Relaxed structures: P-1 Mg2V2O7(001) on Fm-3m CsH(111)

4 cells of Mg2V2O7(001) on 6 of CsH(111), with [1-10] along [11-2]; the film is strained by +4.0% and −4.7% in the plane and +0.3% along its normal. The learned potential PET-MAD placed the film on the substrate, for up to three pairs of terminations. DFT then relaxed up to 6 Å on each side of the interface, with the rest of the substrate held and the rest of the film rigid, and the same atoms of each slab alone.

The interface (30 Cs, 30 H, 32 Mg, 112 O and 32 V atoms), relaxed in r2SCAN+rVV10:
236
Lattice="-6.6977 -3.8669 0 6.6977 -11.6008 0 0 0 53.76" pbc="T T F"
Cs -0.302 -10.526 7.071
Cs -2.535 -6.659 7.071
Cs -4.767 -2.792 7.071
H 1.936 -11.812 8.415
H -0.297 -7.945 8.415
H -2.529 -4.078 8.415
H 0.151 -15.367 8.892
H -2.082 -11.5 8.892
H -4.314 -7.633 8.892
Cs 2.293 -8.999 10.19
Cs 0.061 -5.132 10.19
Cs -2.172 -1.265 10.19
Cs -0.037 -12.91 10.67
Cs -2.27 -9.043 10.67
Cs -4.503 -5.176 10.67
H 4.383 -10.37 12.231
H 2.151 -6.503 12.231
H -0.082 -2.636 12.231
H 0.06 -10.279 12.315
H -2.173 -6.412 12.315
H -4.405 -2.545 12.315
Cs 2.233 -11.601 14.081
Cs 0 -7.734 14.081
Cs 4.465 -7.734 14.081
Cs -2.233 -3.867 14.081
Cs 2.233 -3.867 14.081
Cs 0 0 14.081
H 0 -12.89 15.904
H -2.233 -9.023 15.904
H 2.233 -9.023 15.904
H -4.465 -5.156 15.904
H 0 -5.156 15.904
H -2.233 -1.289 15.904
Cs 0 -10.312 17.727
Cs 4.465 -10.312 17.727
Cs -2.233 -6.445 17.727
Cs 2.233 -6.445 17.727
Cs -4.465 -2.578 17.727
Cs 0 -2.578 17.727
H 2.176 -11.643 19.434
H -0.046 -7.763 19.412
H -2.285 -3.895 19.444
H 0.047 -15.43 19.53
H -2.164 -11.578 19.508
H -4.384 -7.69 19.497
Cs 4.44 -12.884 21.142
Cs 2.232 -9.024 21.106
Cs 0.051 -5.166 21.107
Cs -0.096 -12.931 21.597
Cs -2.202 -8.983 21.607
Cs -4.415 -5.181 21.595
H -0.11 -2.649 22.672
H 2.143 -6.536 22.75
H 4.21 -10.436 22.863
H 0.248 -10.139 23.133
H -1.804 -6.26 23.26
H -4.259 -2.469 23.27
Cs 2.261 -11.561 24.726
Cs -1.933 -3.615 24.666
Cs 0.503 -7.583 24.793
O 4.556 -11.609 27.229
O -0.084 -10.435 27.237
O 1.312 -5.766 27.25
O -3.437 -4.658 27.241
O -0.731 -2.46 27.438
O 1.219 -12.893 27.499
O 2.644 -8.219 27.457
O -2.15 -7.143 27.512
Mg -1.371 -8.963 27.842
Mg -4.697 -3.134 27.784
Mg 3.594 -9.943 27.897
Mg 0.257 -4.149 27.898
V -1.041 -0.938 28.122
V 2.344 -6.724 28.19
V 0.768 -11.46 28.272
V -2.574 -5.693 28.259
O -6.273 -4.035 28.401
O -2.885 -9.863 28.605
O 2.177 -10.745 28.941
O -1.157 -4.987 28.916
O 4.935 -9.546 29.177
O 1.573 -3.74 29.199
O -0.179 -8.602 29.289
O -3.53 -2.769 29.258
O -0.012 -11.587 29.898
O 1.716 -6.809 29.89
O -3.352 -5.792 29.891
O -1.589 -1.005 29.866
V -1.244 -12.707 30.562
V 0.436 -7.869 30.613
V -4.586 -6.9 30.574
V -2.894 -2.051 30.582
Mg 1.675 -10.969 31.101
Mg 3.316 -6.162 31.136
Mg -1.674 -5.169 31.093
Mg -0.049 -0.366 31.174
O 2.514 -12.817 31.341
O 4.136 -8.018 31.288
O 0.798 -2.205 31.302
O -0.857 -7.022 31.35
O -0.461 -13.916 31.475
O 1.188 -9.079 31.541
O -3.811 -8.115 31.484
O -2.149 -3.271 31.504
O 3.295 -10.478 32.376
O -1.754 -9.527 32.372
O -0.059 -4.679 32.376
O -5.104 -3.721 32.377
O 0.271 -11.559 32.575
O 1.952 -6.723 32.579
O -3.078 -5.753 32.571
O -1.398 -0.93 32.584
Mg 1.093 -13.429 32.815
Mg 2.767 -8.595 32.815
Mg -2.256 -7.628 32.815
Mg -0.582 -2.795 32.815
V 4.052 -11.636 33.376
V -0.971 -10.669 33.376
V 0.703 -5.836 33.376
V -4.32 -4.869 33.376
O 2.773 -12.716 34.056
O 4.447 -7.882 34.056
O -0.576 -6.915 34.056
O 1.098 -2.082 34.056
O 4.653 -10.91 34.717
O -0.37 -9.943 34.717
O 1.304 -5.109 34.717
O -3.719 -4.143 34.717
O 0.636 -13.734 34.802
O 2.31 -8.9 34.802
O -2.713 -7.933 34.802
O -1.038 -3.1 34.802
V 1.957 -13.005 35.64
V 3.632 -8.171 35.64
V -1.392 -7.205 35.64
V 0.283 -2.371 35.64
Mg 5.994 -10.605 36.116
Mg 0.97 -9.638 36.116
Mg 2.645 -4.804 36.116
Mg -2.378 -3.837 36.116
O 1.396 -11.592 36.304
O 3.071 -6.758 36.304
O -1.952 -5.792 36.304
O -0.278 -0.958 36.304
O 5.014 -8.804 36.599
O -0.01 -7.837 36.599
O 1.665 -3.003 36.599
O -3.358 -2.037 36.599
O 0.874 -13.875 37.352
O 2.548 -9.041 37.352
O -2.475 -8.075 37.352
O -0.8 -3.241 37.352
O 4.487 -11.089 37.648
O -0.536 -10.122 37.648
O 1.138 -5.288 37.648
O -3.885 -4.322 37.648
Mg -0.108 -12.077 37.836
Mg 1.566 -7.243 37.836
Mg -3.457 -6.277 37.836
Mg -1.783 -1.443 37.836
V 3.927 -9.677 38.314
V -1.096 -8.71 38.314
V 0.578 -3.877 38.314
V -4.445 -2.91 38.314
O -1.448 -12.816 39.15
O 1.23 -11.771 39.236
O 0.226 -7.983 39.15
O -4.797 -7.016 39.15
O 2.904 -6.937 39.236
O -2.119 -5.971 39.236
O -3.122 -2.182 39.15
O -0.445 -1.137 39.236
O 3.115 -9.971 39.895
O -1.908 -9.004 39.895
O -0.234 -4.171 39.895
O -5.257 -3.204 39.895
V 1.828 -11.043 40.577
V 3.503 -6.209 40.577
V -1.52 -5.242 40.577
V 0.154 -0.409 40.577
Mg 4.788 -9.252 41.138
Mg -0.235 -8.285 41.138
Mg 1.44 -3.451 41.138
Mg -3.584 -2.485 41.138
O 5.574 -11.163 41.351
O 0.551 -10.196 41.351
O 2.226 -5.362 41.351
O -2.798 -4.395 41.351
O 2.585 -12.198 41.571
O -2.439 -11.231 41.571
O -0.764 -6.397 41.571
O -5.787 -5.43 41.571
O -0.351 -12.647 42.43
O 1.323 -7.813 42.43
O -3.7 -6.846 42.43
O -2.025 -2.013 42.43
O 3.4 -9.86 42.597
O -1.623 -8.893 42.597
O 0.051 -4.059 42.597
O -4.972 -3.092 42.597
Mg 4.21 -11.715 42.894
Mg -0.813 -10.748 42.894
Mg 0.861 -5.914 42.894
Mg -4.162 -4.948 42.894
V 0.445 -13.84 43.355
V 2.12 -9.006 43.355
V -2.904 -8.039 43.355
V -1.229 -3.206 43.355
O 5.903 -11.069 44.033
O 0.88 -10.102 44.033
O 2.554 -5.268 44.033
O -2.469 -4.301 44.033
O 1.046 -13.108 44.679
O 2.721 -8.275 44.679
O -2.303 -7.308 44.679
O -0.628 -2.474 44.679
O 3.737 -11.87 45.119
O -1.286 -10.904 45.119
O 0.388 -6.07 45.119
O -4.635 -5.103 45.119
V 5.178 -11.147 45.7
V 0.155 -10.18 45.7
V 1.829 -5.346 45.7
V -3.194 -4.379 45.7
Mg 2.281 -12.718 46.084
Mg 3.956 -7.884 46.084
Mg -1.068 -6.918 46.084
Mg 0.607 -2.084 46.084
O 4.819 -9.667 46.403
O -0.205 -8.7 46.403
O 1.47 -3.866 46.403
O -3.554 -2.899 46.403
O 1.108 -11.166 46.664
O 2.782 -6.332 46.664
O -2.241 -5.366 46.664
O -0.567 -0.532 46.664

The strained slab of P-1 Mg2V2O7(001) alone (32 Mg, 112 O and 32 V atoms), relaxed in r2SCAN+rVV10:
176
Lattice="-6.6977 -3.8669 0 6.6977 -11.6008 0 0 0 33.6" pbc="T T F"
O 4.764 -11.545 7.112
O -0.258 -10.578 7.112
O 1.415 -5.745 7.112
O -3.607 -4.777 7.112
O 1.064 -13.035 7.375
O 2.737 -8.202 7.374
O -2.285 -7.235 7.375
O -0.612 -2.402 7.374
Mg 3.593 -9.989 7.691
Mg -1.43 -9.022 7.691
Mg 0.244 -4.189 7.691
Mg -4.779 -3.222 7.691
V 0.699 -11.557 8.081
V 2.372 -6.724 8.08
V -2.65 -5.756 8.081
V -0.976 -0.923 8.08
O 2.137 -10.825 8.667
O -2.887 -9.859 8.665
O -1.212 -5.025 8.667
O -6.236 -4.059 8.665
O 4.831 -9.611 9.102
O -0.194 -8.645 9.104
O 1.482 -3.81 9.102
O -3.542 -2.844 9.103
O -0.024 -11.656 9.744
O 1.65 -6.823 9.744
O -3.373 -5.856 9.744
O -1.698 -1.023 9.744
V -1.271 -12.743 10.429
V 0.403 -7.91 10.43
V -4.62 -6.943 10.429
V -2.946 -2.109 10.43
Mg 1.664 -10.994 10.889
Mg 3.338 -6.161 10.888
Mg -1.685 -5.194 10.889
Mg -0.011 -0.36 10.888
O 2.469 -12.846 11.174
O 4.143 -8.013 11.173
O -0.88 -7.046 11.174
O 0.794 -2.212 11.173
O -0.482 -13.938 11.359
O 1.192 -9.104 11.36
O -3.831 -8.137 11.359
O -2.156 -3.303 11.36
O 3.287 -10.499 12.2
O -1.736 -9.532 12.2
O -0.062 -4.698 12.2
O -5.085 -3.732 12.2
O 0.28 -11.563 12.422
O 1.954 -6.729 12.422
O -3.069 -5.762 12.422
O -1.395 -0.928 12.422
Mg 1.093 -13.441 12.636
Mg 2.767 -8.607 12.636
Mg -2.256 -7.641 12.636
Mg -0.582 -2.807 12.636
V 4.052 -11.649 13.198
V -0.971 -10.682 13.198
V 0.703 -5.848 13.198
V -4.32 -4.881 13.198
O 2.773 -12.728 13.878
O 4.447 -7.894 13.878
O -0.576 -6.927 13.878
O 1.098 -2.094 13.878
O 4.653 -10.922 14.539
O -0.37 -9.955 14.539
O 1.304 -5.122 14.539
O -3.719 -4.155 14.539
O 0.636 -13.746 14.623
O 2.31 -8.912 14.623
O -2.713 -7.946 14.623
O -1.039 -3.112 14.623
V 1.957 -13.017 15.461
V 3.631 -8.184 15.461
V -1.392 -7.217 15.461
V 0.283 -2.383 15.461
Mg 5.994 -10.617 15.937
Mg 0.97 -9.65 15.937
Mg 2.645 -4.816 15.937
Mg -2.378 -3.85 15.937
O 1.396 -11.604 16.125
O 3.071 -6.771 16.125
O -1.952 -5.804 16.125
O -0.278 -0.97 16.125
O 5.014 -8.816 16.421
O -0.01 -7.849 16.421
O 1.665 -3.016 16.421
O -3.358 -2.049 16.421
O 0.874 -13.887 17.174
O 2.548 -9.054 17.174
O -2.475 -8.087 17.174
O -0.801 -3.253 17.174
O 4.487 -11.101 17.469
O -0.536 -10.134 17.469
O 1.138 -5.301 17.469
O -3.885 -4.334 17.469
Mg -0.108 -12.089 17.657
Mg 1.566 -7.256 17.657
Mg -3.457 -6.289 17.657
Mg -1.783 -1.455 17.657
V 3.927 -9.689 18.135
V -1.096 -8.723 18.135
V 0.578 -3.889 18.135
V -4.445 -2.922 18.135
O -1.448 -12.829 18.972
O 0.226 -7.995 18.972
O -4.797 -7.028 18.972
O -3.123 -2.195 18.972
O 1.23 -11.783 19.058
O 2.904 -6.949 19.058
O -2.119 -5.983 19.058
O -0.445 -1.149 19.058
O 3.115 -9.983 19.716
O -1.908 -9.017 19.716
O -0.234 -4.183 19.716
O -5.257 -3.216 19.716
V 1.828 -11.055 20.399
V 3.503 -6.221 20.399
V -1.52 -5.255 20.399
V 0.154 -0.421 20.399
Mg 4.788 -9.264 20.959
Mg -0.235 -8.297 20.959
Mg 1.44 -3.464 20.959
Mg -3.584 -2.497 20.959
O 5.574 -11.175 21.172
O 0.551 -10.208 21.172
O 2.225 -5.374 21.172
O -2.798 -4.408 21.172
O 2.585 -12.21 21.392
O 4.259 -7.376 21.392
O -0.764 -6.409 21.392
O 0.91 -1.576 21.392
O -0.351 -12.659 22.252
O 1.323 -7.825 22.252
O -3.7 -6.859 22.252
O -2.026 -2.025 22.252
O 3.4 -9.872 22.419
O -1.623 -8.905 22.419
O 0.051 -4.072 22.419
O -4.972 -3.105 22.419
Mg 4.21 -11.727 22.716
Mg -0.813 -10.76 22.716
Mg 0.861 -5.927 22.716
Mg -4.162 -4.96 22.716
V 0.445 -13.852 23.176
V 2.119 -9.018 23.176
V -2.904 -8.052 23.176
V -1.229 -3.218 23.176
O 5.903 -11.081 23.854
O 0.88 -10.114 23.854
O 2.554 -5.28 23.854
O -2.469 -4.314 23.854
O 1.046 -13.121 24.5
O 2.721 -8.287 24.5
O -2.303 -7.32 24.5
O -0.628 -2.487 24.5
O 3.737 -11.883 24.941
O -1.286 -10.916 24.941
O 0.388 -6.082 24.941
O -4.635 -5.115 24.941
V 5.178 -11.159 25.521
V 0.154 -10.192 25.521
V 1.829 -5.358 25.521
V -3.194 -4.392 25.521
Mg 2.281 -12.73 25.905
Mg 3.955 -7.897 25.905
Mg -1.068 -6.93 25.905
Mg 0.607 -2.096 25.905
O 4.819 -9.679 26.225
O -0.205 -8.712 26.225
O 1.47 -3.879 26.225
O -3.554 -2.912 26.225
O 1.108 -11.178 26.485
O 2.782 -6.345 26.485
O -2.241 -5.378 26.485
O -0.567 -0.544 26.485
